Relaxed surfaces of Y2IrTc3 (P63/mmc)

Miller indices refer to the conventional cell with roughly a = 5.3 Å, c = 8.8 Å. A slab's termination, or an adsorbate's site, needn't be the most stable one. Unless it was free, the lattice is the bulk crystal's, which may come from another functional.

A (0001) slab with N added as an adsorbate (4 Ir, 1 N, 12 Tc and 8 Y atoms), relaxed in RPBE with the first 15 atoms held:
25
Lattice="5.2455 0 0 0 9.0854 0 0 0 24.6994" pbc="T T F"
Ir 0 9.066 6.789
Y 2.623 1.525 7.008
Y 0 6.038 7.094
Tc 0 1.704 8.706
Tc 1.414 8.267 8.742
Tc 3.832 8.267 8.742
Tc 1.339 3.794 8.802
Tc 3.907 3.794 8.802
Tc 2.623 6.014 8.82
Y 2.623 1.518 10.465
Y 0 6.054 10.485
Ir 0 9.069 10.994
Ir 2.623 4.559 11.206
Y 0 3.024 11.734
Y 2.623 7.574 11.715
Tc 3.861 0.804 13.256
Tc 1.304 0.723 13.395
Tc 0.12 7.582 13.44
Tc 2.605 2.894 13.453
Tc 1.202 5.335 13.522
Tc 4.074 5.289 13.5
N 4.975 0.178 14.825
Y 3.028 7.732 15.124
Y 5.2 2.66 15.199
Ir 2.666 4.514 15.417

A (0001) slab with N added as an adsorbate (4 Ir, 1 N, 12 Tc and 8 Y atoms), relaxed in RPBE with the first 15 atoms held:
25
Lattice="5.2455 0 0 0 9.0854 0 0 0 24.6994" pbc="T T F"
Ir 0 9.066 6.789
Y 2.623 1.525 7.008
Y 0 6.038 7.094
Tc 0 1.704 8.706
Tc 1.414 8.267 8.742
Tc 3.832 8.267 8.742
Tc 1.339 3.794 8.802
Tc 3.907 3.794 8.802
Tc 2.623 6.014 8.82
Y 2.623 1.518 10.465
Y 0 6.054 10.485
Ir 0 9.069 10.994
Ir 2.623 4.559 11.206
Y 0 3.024 11.734
Y 2.623 7.574 11.715
Tc 1.341 0.757 13.317
Tc 3.905 0.757 13.317
Tc 2.623 2.881 13.451
Tc 1.194 5.316 13.504
Tc 4.052 5.316 13.504
Tc 0 7.561 13.465
N 0 0.19 14.824
Y 2.623 7.642 15.109
Y 0 2.641 15.2
Ir 2.623 4.506 15.416

A (0001) slab with O added as an adsorbate (4 Ir, 1 O, 12 Tc and 8 Y atoms), relaxed in RPBE with the first 15 atoms held:
25
Lattice="5.2455 0 0 0 9.0854 0 0 0 24.6994" pbc="T T F"
Ir 0 9.066 6.789
Y 2.623 1.525 7.008
Y 0 6.038 7.094
Tc 0 1.704 8.706
Tc 1.414 8.267 8.742
Tc 3.832 8.267 8.742
Tc 1.339 3.794 8.802
Tc 3.907 3.794 8.802
Tc 2.623 6.014 8.82
Y 2.623 1.518 10.465
Y 0 6.054 10.485
Ir 0 9.069 10.994
Ir 2.623 4.559 11.206
Y 0 3.024 11.734
Y 2.623 7.574 11.715
Tc 1.342 0.789 13.207
Tc 3.98 0.718 13.369
Tc 5.16 7.652 13.362
Tc 2.71 2.798 13.494
Tc 4.038 5.348 13.488
Tc 1.122 5.385 13.499
Ir 2.533 4.537 15.309
Y 2.241 8.002 15.399
Y 0.522 2.03 15.667
O 1.383 0.405 16.579

A (0001) slab with O added as an adsorbate (4 Ir, 1 O, 12 Tc and 8 Y atoms), relaxed in RPBE with the first 15 atoms held:
25
Lattice="5.2455 0 0 0 9.0854 0 0 0 24.6994" pbc="T T F"
Ir 0 9.066 6.789
Y 2.623 1.525 7.008
Y 0 6.038 7.094
Tc 0 1.704 8.706
Tc 1.414 8.267 8.742
Tc 3.832 8.267 8.742
Tc 1.339 3.794 8.802
Tc 3.907 3.794 8.802
Tc 2.623 6.014 8.82
Y 2.623 1.518 10.465
Y 0 6.054 10.485
Ir 0 9.069 10.994
Ir 2.623 4.559 11.206
Y 0 3.024 11.734
Y 2.623 7.574 11.715
Tc 4.007 0.735 13.422
Tc 1.317 0.791 13.401
Tc 1.171 5.35 13.418
Tc 3.952 5.304 13.441
Tc 5.209 7.594 13.401
Tc 2.63 2.871 13.468
Y 2.518 7.479 15.127
Y 0.131 3.096 15.4
Ir 2.785 4.511 15.542
O 3.953 3.806 16.869

A (0001) slab with O added as an adsorbate (4 Ir, 1 O, 12 Tc and 8 Y atoms), relaxed in RPBE with the first 15 atoms held:
25
Lattice="5.2455 0 0 0 9.0854 0 0 0 24.6994" pbc="T T F"
Ir 0 9.066 6.789
Y 2.623 1.525 7.008
Y 0 6.038 7.094
Tc 0 1.704 8.706
Tc 1.414 8.267 8.742
Tc 3.832 8.267 8.742
Tc 1.339 3.794 8.802
Tc 3.907 3.794 8.802
Tc 2.623 6.014 8.82
Y 2.623 1.518 10.465
Y 0 6.054 10.485
Ir 0 9.069 10.994
Ir 2.623 4.559 11.206
Y 0 3.024 11.734
Y 2.623 7.574 11.715
Tc 1.301 0.717 13.298
Tc 0.108 7.601 13.335
Tc 3.949 0.759 13.423
Tc 2.565 2.835 13.439
Tc 4.06 5.318 13.519
Tc 1.162 5.351 13.489
Y 2.92 7.847 15.239
Ir 2.603 4.489 15.347
Y 5.029 2.524 15.35
O 3.994 0.606 15.635

A (0001) slab with O added as an adsorbate (4 Ir, 1 O, 12 Tc and 8 Y atoms), relaxed in RPBE with the first 15 atoms held:
25
Lattice="5.2455 0 0 0 9.0854 0 0 0 24.6994" pbc="T T F"
Ir 0 9.066 6.789
Y 2.623 1.525 7.008
Y 0 6.038 7.094
Tc 0 1.704 8.706
Tc 1.414 8.267 8.742
Tc 3.832 8.267 8.742
Tc 1.339 3.794 8.802
Tc 3.907 3.794 8.802
Tc 2.623 6.014 8.82
Y 2.623 1.518 10.465
Y 0 6.054 10.485
Ir 0 9.069 10.994
Ir 2.623 4.559 11.206
Y 0 3.024 11.734
Y 2.623 7.574 11.715
Tc 1.273 0.766 13.404
Tc 3.972 0.766 13.404
Tc 2.623 2.851 13.431
Tc 0 7.588 13.396
Tc 1.243 5.34 13.461
Tc 4.003 5.34 13.461
Y 2.623 7.582 15.128
Y 0 2.985 15.321
Ir 2.623 4.559 15.476
O 2.623 3.378 16.888

A (0001) slab (4 Ir, 12 Tc and 8 Y atoms), relaxed in RPBE with the first 15 atoms held:
24
Lattice="5.2455 0 0 0 9.0854 0 0 0 24.6994" pbc="T T F"
Ir 0 9.066 6.789
Y 2.623 1.525 7.008
Y 0 6.038 7.094
Tc 0 1.704 8.706
Tc 1.414 8.267 8.742
Tc 3.832 8.267 8.742
Tc 1.339 3.794 8.802
Tc 3.907 3.794 8.802
Tc 2.623 6.014 8.82
Y 2.623 1.518 10.465
Y 0 6.054 10.485
Ir 0 9.069 10.994
Ir 2.623 4.559 11.206
Y 0 3.024 11.734
Y 2.623 7.574 11.715
Tc 1.281 0.746 13.396
Tc 3.964 0.746 13.397
Tc 5.245 7.615 13.381
Tc 2.622 2.82 13.502
Tc 1.208 5.362 13.456
Tc 4.037 5.362 13.456
Y 2.621 7.59 15.106
Y 0 3.009 15.194
Ir 2.622 4.553 15.398
